Relaxed surfaces of ZnSAlAs2Ga (Imm2)

Miller indices refer to the conventional cell with roughly a = 4.0 Å, b = 4.0 Å, c = 16.6 Å. A slab's termination, or an adsorbate's site, needn't be the most stable one. Unless it was free, the lattice is the bulk crystal's, which may come from another functional.

A (010) slab (6 Al, 12 As, 6 Ga, 6 S and 6 Zn atoms), relaxed in r2SCAN:
36
Lattice="3.9747 0 0 0 16.5208 0 0 0 23.8883" pbc="T T F"
As 1.987 9.462 6.648
As 1.987 4.45 6.727
S 1.987 15.106 7.047
Ga 0 10.626 7.35
Zn 0 16.256 7.425
Al 0 5.483 7.562
As 0 1.616 8.826
Ga 1.987 3.02 8.769
Zn 1.987 8.529 8.904
Al 1.987 13.843 8.917
As 0 12.462 8.976
S 0 7.059 9.208
Zn 0 0.243 10.828
S 1.987 15.238 10.821
As 1.987 4.339 10.928
As 1.987 9.697 10.998
Ga 0 11.083 11.04
Al 0 5.718 11.113
Ga 1.987 2.823 12.848
Al 1.987 13.978 12.775
As 0 1.437 12.89
As 0 12.6 12.96
S 0 6.977 13.067
Zn 1.987 8.503 13.061
S 1.987 15.319 14.68
As 1.987 4.202 14.912
Zn 0 0.269 14.984
Al 0 5.582 14.971
As 1.987 9.876 15.062
Ga 0 11.281 15.119
Al 1.987 13.743 16.326
Ga 1.987 2.366 16.538
Zn 1.987 7.996 16.464
S 0 6.846 16.841
As 0 1.202 17.24
As 0 12.71 17.161

A (116) slab (6 Al, 12 As, 6 Ga, 6 S and 6 Zn atoms), relaxed in r2SCAN with the first 12 atoms held:
36
Lattice="5.6243 0 0 -0.0098 11.8071 0 0 0 23.8504" pbc="T T F"
Zn 2.812 5.7 10.915
Al 2.809 9.633 10.911
As 4.213 11.594 10.905
Ga 2.815 1.818 10.969
As 4.22 3.794 10.977
S 4.217 7.73 10.978
As 1.411 1.784 12.945
Zn 0.003 3.691 12.882
S 1.408 5.721 12.946
Al 0 7.623 12.879
As 1.404 9.585 12.872
Ga -0.003 11.615 12.936
As 4.284 7.76 6.598
As 4.43 3.825 6.698
S 4.288 11.674 7.126
Ga 3.143 5.795 7.385
Al 3.296 1.896 7.481
Zn 3.138 9.594 7.455
Zn 5.504 7.678 8.683
As 1.401 1.812 8.933
Ga 5.577 3.837 8.918
As 1.362 5.823 9.004
S 1.378 9.691 9.021
Al 0.041 11.616 8.964
As 4.219 7.588 14.844
Zn 2.741 1.631 14.937
S 4.131 3.722 14.859
Al 2.764 5.641 14.921
As 4.218 11.57 14.939
Ga 2.795 9.611 14.969
Al 0.319 3.671 16.227
Ga 0.443 7.666 16.439
Zn 0.388 11.416 16.469
S 1.3 1.803 16.834
As 1.53 5.566 17.012
As 1.695 9.55 17.176
